Relaxed structures: Cr3Rh on amorphous HfO2

The learned potential PET-MAD made the oxide and the electrode by melting and quenching. DFT then relaxed the atoms toward forces of 0.1 eV/Å.

A periodic stack of oxide and electrode (Cr74Hf42O84Rh24), relaxed in r2SCAN:
224
Lattice="10.5 0 0 0 10.5 0 0 0 25.8976" pbc="T T T"
O 8.756 2.956 0.154
Hf 3.882 5.598 0.201
Hf 5.346 0.022 0.344
O 6.88 9.116 0.896
O 1.159 2.075 0.96
Hf 6.826 6.96 0.996
O 0.172 7.678 1.081
O 0.585 4.563 1.484
O 8.979 0.676 1.564
O 5.433 5.663 1.621
O 3.344 4.199 1.662
O 1.766 9.93 1.687
O 2.988 6.769 1.79
O 4.521 9.395 1.878
Hf 10.264 9.551 1.952
O 5.876 1.075 2.099
O 8.602 6.476 2.121
Hf 1.848 3.205 2.515
Hf 0.072 6.18 2.45
Hf 2.959 8.634 2.81
O 6.486 7.588 2.96
Hf 6.578 9.603 2.986
Hf 4.083 5.481 3.219
O 8.669 8.958 3.193
Hf 8.974 1.833 3.293
O 0.995 7.731 3.492
O 2.817 1.708 3.559
O 10.407 0.207 3.701
Hf 4.815 1.744 3.652
O 0.188 2.971 3.664
O 5.142 3.772 3.732
O 7.634 0.594 4.127
O 7.946 3.368 4.09
O 2.364 4.724 4.054
Hf 8.231 7.114 4.11
O 9.714 5.614 4.234
O 4.068 7.349 4.154
O 5.082 10.365 4.327
O 2.287 9.614 4.596
O 6.863 5.99 5.035
Hf 1.329 0.97 5.061
O 6.955 8.766 5.241
Hf 9.665 3.842 5.415
Hf 6.34 4.036 5.431
Hf 8.925 10.05 5.392
O 9.75 1.703 5.473
O 9.54 8.05 5.472
Hf 1.079 8.201 5.491
O 5.465 2.074 5.691
Hf 5.386 7.309 5.727
O 4.563 5.33 5.89
O 1.97 2.646 6.027
Hf 2.423 4.688 6.236
Hf 5.887 0.075 6.253
O 2.231 6.808 6.304
O 0.385 10.018 6.279
O 8.029 3.792 6.629
O 0.434 4.764 6.585
O 4.684 8.949 6.698
O 7.802 0.377 6.842
Cr 4.607 2.51 7.638
Cr 2.329 2.195 7.832
Cr 5.055 5.322 7.871
Rh 3.351 10.452 7.924
Cr 7.187 4.544 8.139
Cr 7.72 1.829 8.238
Cr 2.151 6.832 8.207
Cr 0.815 9.934 8.2
Cr 5.191 8.541 8.47
Rh 10.055 1.395 8.806
Cr 3.339 4.244 8.945
Rh 0.527 5.195 8.868
Cr 6.555 7.02 8.935
Rh 5.849 0.448 9.079
Cr 8.697 6.099 9.233
Cr 5.926 3.235 9.265
Cr 10.376 7.72 9.348
Cr 3.925 6.878 9.486
Cr 1.989 8.556 9.529
Cr 7.707 9.122 9.517
Cr 1.36 2.963 9.654
Cr 3.862 1.713 9.751
Rh 8.973 3.612 9.751
Cr 1.893 0.654 9.96
Cr 10.106 9.85 10.226
Cr 7.894 1.28 10.37
Rh 4.06 9.529 10.459
Cr 7.123 5.23 10.815
Cr 2.041 5.804 10.785
Cr 4.764 5.153 10.943
Cr 8.195 7.862 11.073
Rh 5.714 7.609 11.219
Cr 10.19 1.524 11.309
Cr 9.674 5.961 11.257
Rh 5.638 2.455 11.43
Cr 3.221 3.409 11.376
Cr 0.436 8.005 11.55
Cr 6.265 10.316 11.673
Rh 0.512 3.952 11.77
Cr 1.932 9.815 11.845
Cr 3.107 7.417 11.855
Cr 8.291 3.654 12.002
Cr 8.518 10.035 12.01
Cr 3.765 0.885 12.076
Cr 1.681 1.822 12.5
Cr 5.905 4.254 12.971
Cr 3.226 5.024 13.001
Cr 7.428 6.076 12.98
Cr 1.175 6.139 13.142
Cr 4.215 9.187 13.074
Cr 0.116 10.409 13.113
Rh 7.351 1.725 13.166
Rh 6.977 8.55 13.395
Cr 5.121 6.752 13.469
Rh 9.502 7.724 13.511
Cr 9.766 2.419 13.589
Cr 9.693 5.04 13.682
Cr 1.624 8.557 13.755
Rh 3.919 2.638 13.871
Cr 5.242 0.446 14.045
Rh 1.45 3.612 14.213
Cr 2.293 0.503 14.35
Cr 7.735 4.081 14.521
Cr 3.088 7.12 14.523
Rh 8.582 10.374 14.472
Cr 4.848 5.066 14.803
Cr 0.089 1.471 15.333
Rh 5.293 8.641 15.307
Cr 6.031 2.591 15.382
Cr 0.526 6.865 15.379
Cr 8.285 1.951 15.577
Cr 8.906 6.1 15.61
Rh 0.262 9.392 15.617
Cr 6.675 6.487 15.722
Cr 8.135 8.437 15.73
Cr 2.982 9.406 15.766
Cr 10.145 3.98 15.866
Cr 2.199 5.29 15.903
Cr 3.739 3.552 16.157
Cr 6.496 0.14 16.395
Rh 4.041 1.183 16.404
Cr 4.265 6.808 16.624
Cr 7.939 4.074 16.87
Rh 1.703 2.886 17.05
Rh 5.559 4.597 17.249
Rh 1.898 7.661 17.223
Cr 8.565 10.471 17.238
Cr 1.208 0.37 17.34
Cr 6.687 2.052 17.468
Rh 9.699 7.746 17.485
Cr 6.873 8.38 17.469
Cr 10.47 5.218 17.585
Rh 9.608 2.308 17.68
Rh 4.495 9.233 17.677
Cr 2.943 5.489 17.935
Cr 7.781 6.205 17.851
Cr 5.49 6.797 18.38
Cr 2.55 0.168 18.496
Hf 4.339 2.968 19.023
O 8.5 10.319 19.191
O 6.016 1.898 19.26
O 6.244 8.671 19.396
O 0.273 4.97 19.508
Hf 1.246 3.199 19.647
O 3.012 4.475 19.729
O 7.428 6.271 19.835
Hf 6.654 0.111 19.895
Hf 10.319 10.401 19.901
O 2.921 1.728 20.04
O 4.749 6.792 20.095
O 10.246 1.926 20.191
O 1.842 9.834 20.32
Hf 9.284 5.831 20.525
O 5.359 3.951 20.7
O 10.06 8.332 20.702
Hf 6.421 7.539 21.135
O 8.726 3.961 21.208
Hf 4.061 5.409 21.326
O 7.504 1.393 21.382
Hf 1.494 8.04 21.403
O 5.141 0.287 21.457
Hf 3.212 0.326 21.623
Hf 6.893 3.276 21.719
O 2.287 6.253 21.722
O 1.081 3.342 21.843
O 7.225 9.35 21.755
O 9.981 0.193 21.985
O 10.397 6.037 22.245
O 8.1 6.955 22.214
Hf 9.854 2.272 22.28
O 3.193 8.883 22.257
O 5.086 6.888 22.585
Hf 9.137 8.838 22.688
O 3.458 4.195 22.829
Hf 6.622 0.493 23.145
Hf 1.441 4.907 23.141
O 0.694 8.539 23.113
O 5.608 2.372 23.236
O 2.742 1.169 23.339
O 7.17 4.562 23.269
O 8.145 2.14 23.584
O 9.978 3.94 23.687
Hf 8.863 5.796 23.823
Hf 4.07 8.085 23.998
O 8.221 10.073 24.018
Hf 3.795 2.735 24.203
O 5.263 9.764 24.25
O 9.255 7.697 24.42
O 0.176 1.62 24.527
O 2.677 6.567 24.575
O 2.125 3.77 24.873
O 0.285 5.735 24.919
Hf 7.004 3.497 24.969
Hf 0.78 7.767 25.064
O 2.494 9.107 25.057
O 5.024 3.983 25.335
Hf 8.9 0.906 25.398
O 6.724 1.285 25.386
O 7.68 5.477 25.545
O 5.146 7.143 25.49
Hf 1.767 0.467 25.584
Hf 0.193 3.558 25.625
O 3.708 1.229 25.786
O 10.422 9.893 25.751

A periodic stack of oxide and electrode (Cr74Hf42O84Rh24), relaxed in r2SCAN:
224
Lattice="10.5 0 0 0 10.5 0 0 0 25.8494" pbc="T T T"
O 6.525 8.805 0.007
O 0.668 0.648 0.055
O 4.662 0.839 0.086
Hf 7.466 0.072 0.234
O 9.408 7.789 0.335
O 1.203 5.282 0.513
O 7.089 1.999 0.609
Hf 2.639 7.01 0.727
O 3.679 8.77 1.032
O 4.635 3.103 1.385
O 2.56 0.915 1.593
O 9.595 3.105 1.618
O 7.041 6.881 1.576
O 4.298 6.267 1.673
O 8.882 10.472 1.701
Hf 5.491 8.163 1.756
Hf 0.326 1.189 1.954
O 6.18 10.117 2.109
Hf 4.454 1.161 2.189
O 6.721 4.478 2.225
Hf 0.339 4.622 2.242
O 1.384 7.037 2.282
Hf 10.087 8.073 2.268
O 9.375 6.06 2.445
Hf 7.864 2.938 2.721
Hf 4.621 4.515 2.837
O 1.167 2.777 2.915
O 0.745 9.942 2.887
O 2.669 4.922 3.335
O 6.415 1.681 3.538
Hf 7.45 6.066 3.464
O 8.518 8.426 3.502
Hf 7.721 10.377 3.619
O 5.851 7.753 3.736
O 9.147 1.387 3.829
O 3.857 10.454 3.754
O 3.9 2.618 3.872
O 8.372 4.177 4.193
O 0.417 4.906 4.271
O 0.471 7.931 4.27
O 5.739 5.136 4.439
Hf 1.956 9.729 4.535
Hf 1.821 6.362 4.627
Hf 1.999 3.231 4.718
O 3.045 7.989 4.734
O 1.697 1.191 5.223
O 6.208 10.109 5.158
Hf 4.883 1.242 5.258
O 8.307 6.5 5.302
Hf 4.907 8.456 5.418
O 8.579 10.009 5.497
Hf 9.468 8.129 5.592
Hf 10.053 0.987 5.822
O 0.083 3.041 5.896
Hf 9.504 4.839 5.915
O 2.571 4.87 5.889
O 5.306 3.029 6.141
O 0.508 9.653 6.09
O 3.67 10.174 6.162
O 0.324 6.518 6.254
O 4.925 6.721 6.381
Hf 5.9 4.899 6.552
Cr 7.103 10.059 6.953
O 7.831 4.511 7.051
Cr 2.691 1.151 7.196
Cr 2.688 4.225 7.635
Cr 4.243 2.539 7.663
Cr 0.497 2.88 7.846
Cr 4.566 10.037 7.895
Rh 8.792 1.248 8.072
Cr 0.294 6.931 8.102
Cr 9.958 9.298 8.125
Cr 4.654 7.174 8.223
Cr 6.267 0.873 8.443
Cr 6.381 8.636 8.475
Rh 2.135 9.071 8.659
Rh 6.875 3.28 8.785
Cr 8.911 4.927 8.87
Cr 0.719 4.778 8.968
Cr 8.805 7.473 9.01
Rh 0.716 0.783 9.143
Rh 4.344 4.541 9.339
Rh 6.513 5.999 9.28
Rh 2.504 6.537 9.265
Cr 2.124 2.93 9.482
Rh 3.488 0.846 9.614
Cr 8.291 9.914 9.715
Cr 9.579 2.735 9.845
Cr 4.119 8.746 10.013
Cr 0.147 8.738 10.129
Cr 5.234 2.422 10.417
Cr 5.806 10.296 10.447
Cr 7.61 1.576 10.484
Cr 0.16 6.521 10.752
Cr 8.44 6.06 10.856
Cr 4.695 6.536 10.915
Rh 6.837 8.034 10.884
Cr 10.411 4.242 11.069
Rh 1.944 10.014 11.245
Cr 9.761 0.158 11.341
Rh 7.362 4.044 11.252
Cr 2.408 4.896 11.338
Cr 0.998 1.986 11.438
Cr 2.298 7.654 11.552
Cr 3.23 2.851 11.714
Cr 4.178 0.41 12.053
Cr 4.997 4.367 12.077
Rh 9.09 7.939 12.273
Rh 7.528 10.228 12.264
Cr 5.908 1.888 12.413
Cr 8.906 2.274 12.419
Cr 5.004 8.607 12.433
Cr 6.565 6.293 12.844
Cr 3.879 6.582 13.016
Cr 0.774 3.441 13.191
Rh 9.39 5.282 13.202
Cr 1.26 6.686 13.174
Rh 2.184 0.934 13.39
Rh 0.431 9.368 13.406
Cr 2.661 4.67 13.713
Cr 2.863 8.811 13.813
Rh 7.332 3.54 13.866
Cr 10.104 1.168 13.966
Cr 3.955 2.6 14.009
Cr 7.152 8.456 13.982
Cr 5.007 10.369 14.039
Cr 7.507 0.926 14.33
Rh 5.16 4.857 14.492
Cr 9.538 7.404 14.638
Cr 5.3 7.61 14.754
Cr 7.554 5.807 15.021
Cr 9.498 3.291 15.132
Cr 0.791 5.227 15.091
Cr 5.747 2.233 15.162
Cr 1.559 2.622 15.264
Cr 3.162 6.555 15.404
Cr 0.951 7.872 15.541
Cr 1.32 10.459 15.488
Cr 9.09 9.726 15.603
Cr 3.593 0.864 15.735
Cr 6.194 9.919 15.946
Cr 3.434 8.806 15.981
Cr 8.018 1.311 16.248
Rh 3.403 4.127 16.361
Cr 7.434 7.708 16.361
Cr 7.136 3.932 16.537
Cr 9.32 5.582 16.635
Cr 5.475 5.915 16.636
Cr 0.009 1.121 16.667
Cr 0.872 3.864 16.917
Cr 2.092 1.693 17.333
Rh 1.581 6.248 17.262
Rh 9.805 7.98 17.329
Cr 9.012 3.404 17.375
Rh 5.777 1.671 17.47
Cr 7.678 9.605 17.532
Cr 5.267 7.766 17.562
Rh 1.573 9.508 17.607
Rh 4.258 10.12 17.796
Cr 5.178 4.03 17.878
Cr 7.523 6.024 17.909
O 9.101 2.566 19.129
O 2.148 2.292 19.205
O 7.531 9.763 19.403
O 5.042 7.504 19.493
Hf 7.536 1.274 19.605
O 5.403 1.643 19.637
O 5.119 4.35 19.743
O 7.597 6.216 19.91
Hf 3.245 0.674 19.984
Hf 8.631 4.461 20.028
O 2.38 5.827 19.986
O 1.298 0.041 20.156
Hf 0.387 2.059 20.159
O 0.135 4.219 20.236
Hf 5.679 9.263 20.285
Hf 4.199 5.98 20.54
O 9.844 7.37 20.722
O 9.349 0.697 20.923
O 7.468 3.148 21.035
O 4.042 9.779 21.149
Hf 0.805 5.949 21.186
Hf 0.158 9.241 21.189
Hf 5.385 2.894 21.279
O 6.611 0.599 21.398
O 1.701 7.927 21.474
O 3.656 1.93 21.638
Hf 8.035 7.046 21.788
O 9.064 5.201 22.024
O 6.392 8.312 21.957
O 0.947 2.105 22.08
O 4.112 4.384 22.057
O 4.068 6.949 22.441
O 8.925 9.063 22.36
O 6.564 5.509 22.552
Hf 8.081 0.458 22.673
O 1.562 4.832 22.688
Hf 2.599 3.001 22.997
O 0.753 9.771 23.134
O 6.126 2.742 23.3
Hf 7.805 3.999 23.303
O 8.921 2.202 23.368
Hf 2.435 7.952 23.353
O 0.41 6.98 23.496
Hf 4.744 5.418 23.769
Hf 5.723 8.72 23.888
Hf 0.301 1.316 24.009
O 8.095 7.472 23.952
O 6.624 0.021 24.056
O 2.442 1.232 24.126
O 3.826 9.238 24.114
Hf 9.89 8.545 24.377
O 0.849 3.182 24.482
O 3.86 3.703 24.545
Hf 0.534 5.119 24.501
O 2.912 6.337 24.631
O 9.077 10.444 24.647
O 9.014 5.014 24.767
O 5.639 6.895 24.821
O 6.503 4.55 25.022
Hf 5.441 2.67 25.362
O 1.553 8.545 25.353
Hf 7.545 6.373 25.555
Hf 2.727 10.421 25.646

A periodic stack of oxide and electrode (Cr74Hf42O84Rh24), relaxed in r2SCAN:
224
Lattice="10.5 0 0 0 10.5 0 0 0 25.5459" pbc="T T T"
O 6.069 1.052 0.032
O 0.908 0.616 0.061
Hf 0.933 4.235 0.419
O 7.478 3.122 0.785
Hf 5.771 9.644 0.802
O 9.47 6.045 1.041
O 6.828 5.56 1.067
O 10.026 3.054 1.244
O 4.563 2.796 1.298
O 1.6 6.063 1.273
Hf 10.055 0.781 1.525
O 1.942 8.759 1.518
O 3.835 10.497 1.484
O 4.102 6.447 1.615
O 7.322 7.977 1.576
O 9.752 9.238 1.582
O 7.204 0.091 1.996
Hf 6.34 1.931 1.974
O 2.136 3.733 1.997
Hf 0.24 7.537 2.012
Hf 8.479 4.414 2.072
O 1.356 0.995 2.618
Hf 5.987 6.727 2.587
O 5.262 8.731 2.556
Hf 3.202 2.102 2.751
Hf 2.855 5.466 3.014
Hf 3.332 8.818 2.976
O 7.912 2.595 3.197
Hf 8.091 9.185 3.223
O 5.063 1.442 3.537
O 7.183 5.274 3.515
O 9.59 0.236 3.634
O 9.811 4.942 3.615
O 1.78 7.351 3.566
O 9.486 7.665 3.625
O 3.942 3.961 3.805
O 4.289 6.883 4.104
O 6.986 7.703 4.253
O 3.097 10.114 4.391
Hf 1.095 0.542 4.626
O 7.247 10.456 4.638
O 2.463 2.092 4.652
Hf 8.454 6.275 4.775
Hf 8.46 1.599 4.867
O 10.379 2.237 4.992
O 1.939 5.19 4.98
Hf 5.364 0.602 5.376
O 0.802 9.151 5.443
Hf 0.084 4.202 5.471
O 6.715 2.182 5.688
O 8.525 4.208 5.71
Hf 1.531 7.268 5.703
Hf 3.233 3.602 5.801
O 10.249 6.278 5.959
Hf 5.167 7.206 5.959
O 5.387 9.203 6.093
O 4.657 5.051 6.341
O 6.972 6.206 6.29
Hf 6.53 4.116 6.373
O 4.409 2.086 6.502
O 1.472 3.312 6.769
O 3.21 7.476 6.847
Cr 0.312 9.449 7.267
Cr 0.192 2.157 7.717
Rh 7.336 1.588 7.806
Cr 6.524 9.295 7.774
Rh 8.933 3.967 7.874
Cr 10.015 6.465 7.954
Cr 9.431 0.222 8.19
Cr 7.237 6.552 8.271
Cr 4.842 2.488 8.36
Cr 4.632 5.154 8.462
Cr 1.984 7.94 8.549
Cr 1.689 0.096 8.621
Cr 4.41 7.587 8.716
Cr 8.882 8.18 8.727
Rh 2.337 3.398 8.765
Cr 5.344 10.268 8.762
Cr 6.461 3.907 8.934
Cr 2.347 5.755 9.447
Cr 0.359 1.71 9.813
Cr 8.727 2.382 9.768
Cr 8.501 5.519 9.841
Cr 0.123 4.324 9.853
Cr 0.19 6.943 9.915
Cr 0.273 9.552 9.923
Cr 6.163 1.742 10.06
Cr 6.218 8.353 10.052
Cr 3.241 9.265 10.054
Rh 7.924 10.312 10.122
Rh 3.562 1.405 10.174
Cr 6.024 6.01 10.321
Cr 4.132 4.037 10.476
Cr 3.995 6.888 10.81
Cr 8.195 7.573 10.953
Cr 1.767 2.879 11.245
Rh 7.26 3.808 11.281
Cr 1.696 7.843 11.315
Cr 1.64 0.028 11.407
Rh 5.38 10.269 11.378
Cr 1.874 5.378 11.495
Cr 9.717 3.448 11.755
Cr 9.868 0.83 11.851
Rh 5.174 2.481 12.133
Cr 10.035 5.941 12.115
Cr 9.928 8.816 12.091
Cr 7.644 1.518 12.231
Cr 5.285 5.053 12.431
Cr 5.913 7.821 12.434
Cr 7.665 5.869 12.452
Cr 7.635 9.639 12.642
Rh 3.433 8.995 12.732
Cr 3.147 1.105 12.87
Rh 3.147 3.815 13.118
Cr 0.624 4.243 13.348
Rh 3.628 6.491 13.403
Cr 1.067 7.192 13.407
Cr 0.994 1.826 13.479
Cr 1.117 9.824 13.597
Cr 8.748 7.602 13.654
Cr 5.407 10.138 13.811
Cr 9.211 2.431 13.96
Rh 6.758 3.592 13.98
Cr 9.292 0.139 14.089
Cr 4.607 1.935 14.465
Cr 8.721 4.97 14.473
Rh 6.313 6.478 14.568
Rh 7.108 1.114 14.734
Cr 2.977 0.016 14.843
Cr 10.419 6.102 14.902
Cr 4.802 8.441 14.926
Cr 4.65 4.667 14.97
Cr 2.283 5.218 15.095
Rh 7.303 9.009 15.215
Cr 10.229 8.734 15.298
Cr 2.639 2.874 15.44
Rh 2.311 7.967 15.361
Rh 0.205 3.588 15.709
Rh 0.741 0.95 15.88
Cr 8.382 6.936 16.121
Cr 5.547 2.719 16.236
Cr 8.239 2.892 16.175
Cr 5.472 0.076 16.331
Cr 4.127 6.353 16.349
Cr 8.842 0.107 16.55
Rh 6.841 4.817 16.603
Cr 1.225 9.488 16.885
Rh 3.547 1.297 17.101
Rh 0.292 6.97 17.094
Rh 4.021 8.935 17.228
Cr 3.922 4.349 17.3
Cr 6.367 7.22 17.296
Cr 9.366 4.647 17.37
Cr 1.813 4.935 17.353
Cr 6.892 1.634 17.477
Cr 1.609 2.867 17.715
Cr 9.436 9.058 17.765
Rh 9.709 1.988 17.92
Rh 6.87 9.417 17.948
Cr 8.452 6.528 18.216
O 0.637 9.672 18.693
O 1.185 6.075 18.915
O 4.699 4.197 19.083
O 6.534 2.293 19.196
O 6.642 6.42 19.177
O 9.131 4.734 19.315
Hf 4.044 2.22 19.414
Hf 6.951 4.319 19.554
O 9.224 7.923 19.631
O 1.931 2.691 19.684
Hf 0.936 7.961 19.819
O 3.038 7.996 19.768
Hf 0.729 4.397 19.903
Hf 4.185 6.104 19.902
Hf 0.807 0.808 20.112
O 6.667 9.839 20.107
Hf 4.486 9.495 20.175
O 2.966 0.42 20.283
O 9.281 1.166 20.271
Hf 7.383 7.855 20.511
Hf 7.323 1.309 20.884
O 2.703 5.191 20.888
O 5.059 1.367 21.031
O 5.214 7.641 20.994
O 5.603 5.123 21.148
O 0.916 9.51 21.124
O 7.489 3.33 21.338
O 8.163 6.115 21.643
O 0.546 7.107 21.755
O 0.459 4.412 21.94
O 1.32 1.638 21.981
O 4.361 9.669 22.274
Hf 3.337 1.024 22.38
O 7.131 8.594 22.375
Hf 6.811 4.849 22.681
O 3.574 3.096 22.785
O 7.344 0.828 22.901
Hf 2.406 4.747 22.89
Hf 9.839 5.839 22.874
Hf 0.697 8.717 23.011
Hf 5.154 7.999 23.146
O 9.932 10.257 23.054
O 3.497 6.655 23.249
O 2.026 10.216 23.413
O 9.337 2.699 23.652
Hf 8.174 9.656 23.727
Hf 0.366 1.515 23.751
O 6.082 3.363 23.923
O 6.183 6.378 23.907
O 9.345 7.785 23.911
O 8.414 5.157 24.138
O 0.966 5.586 24.233
O 3.705 1.075 24.454
O 1.539 3.01 24.526
Hf 7.677 2.169 24.561
O 1.621 8.155 24.738
Hf 4.334 2.93 24.821
O 6.755 8.697 24.834
O 3.344 4.734 24.95
O 4.235 8.524 25.103
O 8.789 0.601 25.302
Hf 2.988 6.744 25.322
Hf 7.749 6.745 25.326
Hf 2.571 9.966 25.412

A periodic stack of oxide and electrode (Cr74Hf42O84Rh24), relaxed in r2SCAN:
224
Lattice="10.5 0 0 0 10.5 0 0 0 26.07" pbc="T T T"
Hf 3.147 7.527 0.234
O 9.97 0.525 0.284
O 5.194 0.935 0.357
O 1.537 1.947 0.558
Hf 3.564 2.251 0.634
Hf 7.429 7.592 0.712
O 4.232 6.007 0.959
O 7.762 0.531 1.128
O 8.847 3.173 1.213
O 1.419 6.687 1.247
O 3.221 9.444 1.22
O 9.111 6.409 1.271
Hf 6.933 2.332 1.574
O 5.144 3.344 1.558
O 6.762 5.635 1.65
O 5.692 8.066 1.794
Hf 5.23 10.043 1.838
O 0.869 9.962 2.025
O 2.67 3.978 2.132
Hf 9.384 10.373 2.323
O 8.194 8.678 2.429
O 3.621 1.268 2.455
Hf 8.639 4.841 2.479
Hf 5.133 6.14 2.828
O 6.167 0.914 3.02
O 0 4.338 3.039
Hf 1.639 5.614 2.986
O 7.344 3.452 3.344
Hf 2.393 10.318 3.291
O 3.327 6.838 3.459
O 9.512 1.374 3.62
Hf 3.51 3.037 3.678
O 4.363 9.666 3.716
O 4.951 4.543 4.091
O 1.914 1.587 4.165
O 8.334 5.92 4.247
Hf 7.793 7.953 4.277
O 9.796 9.348 4.317
O 5.818 7.323 4.412
Hf 0.306 2.773 4.546
O 0.796 6.615 4.55
O 2.136 4.171 4.687
O 2.155 9.043 4.917
Hf 5.724 0.398 5.002
O 7.315 9.736 4.958
O 4.73 2.181 5.12
Hf 6.371 3.494 5.22
Hf 3.958 7.968 5.199
O 7.322 1.744 5.535
Hf 0.386 8.291 5.649
Hf 8.984 0.413 5.743
O 10.319 4.345 5.84
O 10.283 1.802 6.115
O 8.712 7.734 6.081
O 4.685 9.574 6.201
Hf 8.987 5.714 6.325
O 3.294 6.492 6.399
Hf 1.664 5.211 6.461
O 7.132 4.795 6.569
O 10.267 9.734 6.917
O 0.299 6.675 7.121
Rh 4.645 2.326 7.49
Cr 5.298 10.035 7.903
Rh 7.444 0.798 8.079
Cr 6.971 6.178 8.07
Cr 7.915 8.191 8.134
Rh 2.187 3.435 8.246
Cr 3.943 5.742 8.22
Cr 6.331 3.837 8.42
Cr 9.896 10.242 8.687
Cr 5.738 8.177 8.89
Cr 10.325 6.671 9.04
Rh 1.885 9.63 9.064
Cr 0.298 1.701 9.208
Cr 4.232 3.809 9.426
Rh 8.253 2.916 9.529
Rh 10.477 4.184 9.611
Cr 5.453 1.694 9.731
Cr 2.161 5.474 9.666
Cr 4.166 9.974 9.73
Cr 8.336 5.708 9.761
Cr 5.667 5.975 9.79
Rh 3.517 7.547 9.891
Cr 9.158 8.644 10.079
Cr 6.592 10.149 10.088
Rh 2.758 1.454 10.156
Cr 1.02 7.767 10.311
Cr 8.633 0.75 10.378
Cr 6.414 3.999 10.772
Cr 7.215 7.794 10.795
Rh 0.446 10.432 11.147
Cr 2.221 3.853 11.257
Cr 0.123 2.403 11.386
Cr 4.31 5.308 11.501
Cr 6.891 1.899 11.626
Cr 5.179 8.06 11.637
Cr 2.668 9.444 11.604
Cr 0.431 5.34 11.737
Cr 4.397 2.794 11.793
Cr 8.611 3.979 11.918
Cr 9.297 6.821 11.95
Rh 4.686 0.355 12.074
Cr 2.538 6.646 12.136
Cr 6.887 5.825 12.167
Cr 7.118 9.915 12.222
Cr 2.117 1.69 12.507
Cr 9.181 9.237 12.451
Cr 0.803 8.106 12.572
Cr 9.039 1.269 12.908
Cr 5.832 4.038 13.276
Cr 0.156 3.441 13.368
Cr 2.999 4.337 13.436
Cr 3.469 8.46 13.392
Cr 4.83 6.419 13.524
Cr 7.188 7.665 13.521
Cr 0.473 0.386 13.759
Rh 6.49 1.237 13.949
Cr 8.968 5.556 13.889
Cr 0.671 5.953 13.958
Cr 5.633 9.23 14.023
Cr 4.185 2.4 14.072
Rh 3.171 0.22 14.378
Rh 8.178 3.258 14.407
Cr 9.344 7.808 14.509
Cr 8.208 10.114 14.56
Rh 1.26 8.737 14.838
Rh 1.715 2.344 14.964
Rh 2.777 6.607 14.96
Cr 6.721 5.584 15.09
Cr 9.794 1.61 15.379
Cr 4.6 4.711 15.481
Cr 5.205 7.509 15.534
Cr 6.059 2.898 15.674
Cr 10.374 4.176 15.753
Cr 2.142 4.468 15.904
Cr 7.587 8.342 15.919
Cr 0.265 6.704 16.149
Cr 3.357 8.951 16.136
Rh 5.411 10.358 16.23
Cr 3.708 2.089 16.482
Rh 9.897 9.462 16.489
Cr 1.756 0.336 16.566
Rh 8.574 5.936 16.634
Cr 7.736 0.583 16.835
Cr 8.434 3.149 17.028
Cr 3.596 6.39 17.259
Cr 0.824 2.648 17.424
Cr 1.716 8.036 17.397
Rh 6.149 4.511 17.477
Cr 9.829 1.038 17.552
Rh 6.28 7.012 17.634
Cr 3.607 0.435 17.864
Rh 5.932 1.901 17.86
Rh 3.527 3.891 17.987
Rh 1.19 5.334 18.068
Cr 4.269 8.168 18.081
Cr 8.223 8.63 18.247
Cr 9.226 4.319 18.276
Cr 6.653 9.537 18.437
O 1.046 8.737 19.076
O 0.033 1.817 19.243
Hf 1.308 0.188 19.469
Hf 8.175 1.937 19.807
O 3.791 8.207 19.847
O 3.365 0.488 19.931
O 8.38 3.988 19.929
O 6.201 1.952 20.006
O 1.91 5.993 20.002
Hf 4.141 6.14 20.096
Hf 0.218 7.188 20.099
O 8.639 7.676 20.166
O 3.566 4.063 20.273
O 6.24 9.576 20.359
O 6.002 5.707 20.579
O 9.008 0.089 20.713
Hf 1.47 4.122 20.769
Hf 4.595 2.406 21.056
Hf 7.925 5.656 21.128
O 10.054 5.584 21.25
Hf 4.371 9.395 21.343
O 1.1 0.653 21.487
Hf 7.795 9.094 21.558
O 0.839 8.098 21.678
O 8.128 2.072 21.924
O 0.146 3.13 22.014
O 4.019 7.237 22.15
O 2.825 2.861 22.318
O 4.448 0.785 22.411
Hf 9.829 1.108 22.441
O 1.81 5.367 22.435
O 7.398 7.219 22.436
O 5.614 3.224 22.478
O 2.859 9.443 22.811
O 8.218 4.639 22.924
O 5.867 9.181 22.852
Hf 2.399 0.934 23.007
Hf 1.965 7.573 23.172
O 8.762 9.94 23.219
Hf 10.277 4.796 23.292
Hf 7.223 2.89 23.549
Hf 5.67 7.166 23.559
Hf 3.005 4.423 23.806
O 0.077 6.763 23.815
O 4.917 5.338 23.955
O 0.737 0.577 24.104
O 6.751 0.962 24.236
O 9.146 2.105 24.35
O 1.245 3.576 24.443
Hf 5.14 10.324 24.505
O 2.537 6.224 24.78
O 4.388 8.293 24.863
O 3.199 0.701 24.988
Hf 8.334 10.377 25.175
O 3.964 3.57 25.338
O 6.676 6.513 25.252
O 1.481 8.485 25.271
O 9.913 4.853 25.391
O 6.838 3.355 25.578
O 6.641 9.289 25.643
Hf 10.317 2.83 25.832
Hf 10.451 6.845 25.831
O 9.096 8.457 25.795
Hf 5.564 4.837 25.911
Hf 1.406 10.422 25.99
